Crystal record: Mn2CrTe6 (C2/m)

Mn2CrTe6 was modelled from V2CrTe6 (C2/m; itself a constructed crystal) by replacing V by Mn.

How was it computed?
r2SCAN+rVV10: meta-GGA DFT (VASP), gave the structure
rev-vdW-DF2: plane-wave DFT (VASP), relaxed for itself

Computing times, on virtual CPUs of a shared Intel Xeon server
Method | k-points | One run
r2SCAN+rVV10 (VASP) | 9×9×4 | not given
rev-vdW-DF2 (VASP) | 9×9×4 | not given
HSE06 (VASP) | 5×5×2 | not given
PBEsol+DMFT (w2dynamics) | 10×10×4 | 15 min on 16 CPUs
One run is the wall time to compute the 9-atom cell from scratch, at fixed geometry with those k-points, plus any analysis of its bands, orbitals and charges, which differs between methods. DMFT's k-points and times are for primitive cells, which can have fewer atoms, and one run covers its bands and all the iterations of its loop.

r2SCAN+rVV10 tends to overstate a metal's moments. The formation energy's elemental references include antiferromagnetic fcc Mn. The density of states is a broadened average over interpolated bands, and can be 20% or more from the value at the Fermi level itself. The spins were started parallel, and another order may lie lower.

Where are the atoms?
data_Mn2CrTe6
_symmetry_space_group_name_H-M 'C2/m'
_symmetry_Int_Tables_number 12
_cell_length_a 13.847
_cell_length_b 3.897
_cell_length_c 9.029
_cell_angle_alpha 90
_cell_angle_beta 102.46
_cell_angle_gamma 90
loop_
_atom_site_label
_atom_site_fract_x
_atom_site_fract_y
_atom_site_fract_z
Mn1 0.6663 0 0.3313
Cr1 0 0 0
Te1 0.028 0 0.3045
Te2 0.3049 0 0.3598
Te3 0.6383 0 0.0252

What does the calculation predict?
Property | r2SCAN+rVV10 | rev-vdW-DF2
Formation energy (eV/atom) | −0.408 | −0.187
Spin moment per atom (μB) | 0.97 | 0.93
Volume per atom (Å³) | 26.43 | 25.28
Density of states at E_F (states/eV per atom) | 0.36 | 0.47

It has no band gap in r2SCAN+rVV10, and the states at the Fermi level are mainly Te p. Dynamical mean-field theory (PBEsol+DMFT in w2dynamics; U = 4.5 eV and J = 0.7 eV on Cr d; U = 6 eV and J = 0.76 eV on Mn d; a static U of 2 eV on Te p) describes the paramagnet at 600 K. Such results depend on U and J, and some true Mott insulators stay metals. The paramagnet is a metal whose carriers scatter off the localised d electrons of Cr, so no mass enhancement is given. It has unscreened d moments of up to 3.2 μB.